Relaxed structures: Cu(111) on TaN-ended TaN(10−11) (tungsten carbide structure)

The metal film is strained to fit the substrate, and the learned potential PET-MAD placed it. DFT then relaxed the substrate's upper half and the film's two nearest planes, with the rest of the film rigid.

The substrate's slab alone (30 N and 30 Ta atoms), relaxed in r2SCAN+rVV10:
60
Lattice="7.172 2.7372 0 -3.1341 8.2117 0 0 0 27.1197" pbc="T T F"
Ta 2.231 0.85 5.5
Ta 1.186 3.588 5.5
Ta 5.294 3.588 5.5
Ta 0.141 6.325 5.5
Ta 4.25 6.325 5.5
Ta 3.205 9.062 5.5
N 0.232 0.087 5.837
N -0.813 2.825 5.837
N 3.295 2.825 5.837
N -1.858 5.562 5.837
N 2.251 5.562 5.837
N 1.206 8.299 5.837
Ta 0.146 1.623 7.373
Ta 4.254 1.623 7.373
Ta -0.899 4.36 7.373
Ta 3.21 4.36 7.373
Ta -1.943 7.097 7.373
Ta 2.165 7.097 7.373
N 2.211 0.843 7.665
N 1.166 3.58 7.665
N 5.274 3.58 7.665
N 0.121 6.318 7.665
N 4.23 6.318 7.665
N 3.185 9.055 7.665
Ta 2.16 2.392 9.279
Ta 6.268 2.392 9.279
Ta 1.115 5.13 9.279
Ta 5.223 5.13 9.279
Ta 0.07 7.867 9.279
Ta 4.179 7.867 9.279
N 0.106 1.608 9.597
N 4.214 1.608 9.597
N -0.939 4.346 9.597
N 3.169 4.346 9.597
N -1.984 7.083 9.597
N 2.125 7.083 9.597
Ta 1.105 0.423 11.195
Ta 0.06 3.16 11.195
Ta 4.169 3.16 11.195
Ta -0.984 5.898 11.195
Ta 3.124 5.898 11.195
Ta 2.079 8.635 11.195
N 2.121 2.38 11.507
N 6.229 2.38 11.507
N 1.076 5.117 11.507
N 5.184 5.117 11.507
N 0.031 7.854 11.507
N 4.14 7.854 11.507
Ta 3.196 1.223 13.068
Ta 2.152 3.961 13.068
Ta 6.26 3.961 13.068
Ta 1.107 6.698 13.068
Ta 5.215 6.698 13.068
Ta 4.171 9.435 13.068
N 0.96 0.37 13.332
N -0.085 3.107 13.332
N 4.024 3.107 13.332
N -1.13 5.844 13.332
N 2.979 5.844 13.332
N 1.934 8.582 13.332

The strained film alone (48 Cu atoms), relaxed in r2SCAN+rVV10:
48
Lattice="7.172 2.7372 0 -3.1341 8.2117 0 0 0 27.1197" pbc="T T F"
Cu 0.806 1.045 15.682
Cu 3.196 1.957 15.682
Cu 5.587 2.87 15.682
Cu 1.217 3.554 15.682
Cu 3.608 4.466 15.682
Cu -0.762 5.151 15.682
Cu 5.999 5.379 15.682
Cu 1.629 6.063 15.682
Cu 4.02 6.975 15.682
Cu -0.35 7.66 15.682
Cu 2.041 8.572 15.682
Cu 4.432 9.485 15.682
Cu 0.28 2.418 17.706
Cu 2.671 3.33 17.706
Cu 5.062 4.243 17.706
Cu 0.692 4.927 17.706
Cu 3.083 5.839 17.706
Cu -1.287 6.524 17.706
Cu 5.474 6.752 17.706
Cu 1.104 7.436 17.706
Cu 3.495 8.349 17.706
Cu -0.875 9.033 17.706
Cu 1.516 9.945 17.706
Cu 3.906 10.858 17.706
Cu 1.737 2.194 19.741
Cu 4.127 3.106 19.741
Cu -0.242 3.791 19.741
Cu 6.518 4.019 19.741
Cu 2.149 4.703 19.741
Cu 4.539 5.616 19.741
Cu 0.17 6.3 19.741
Cu 2.56 7.212 19.741
Cu -1.809 7.897 19.741
Cu 4.951 8.125 19.741
Cu 0.581 8.809 19.741
Cu 2.972 9.721 19.741
Cu 0.802 1.053 21.797
Cu 3.193 1.966 21.797
Cu 5.584 2.878 21.797
Cu 1.214 3.563 21.797
Cu 3.605 4.475 21.797
Cu -0.765 5.159 21.797
Cu 5.996 5.387 21.797
Cu 1.626 6.072 21.797
Cu 4.017 6.984 21.797
Cu -0.353 7.668 21.797
Cu 2.038 8.581 21.797
Cu 4.429 9.493 21.797
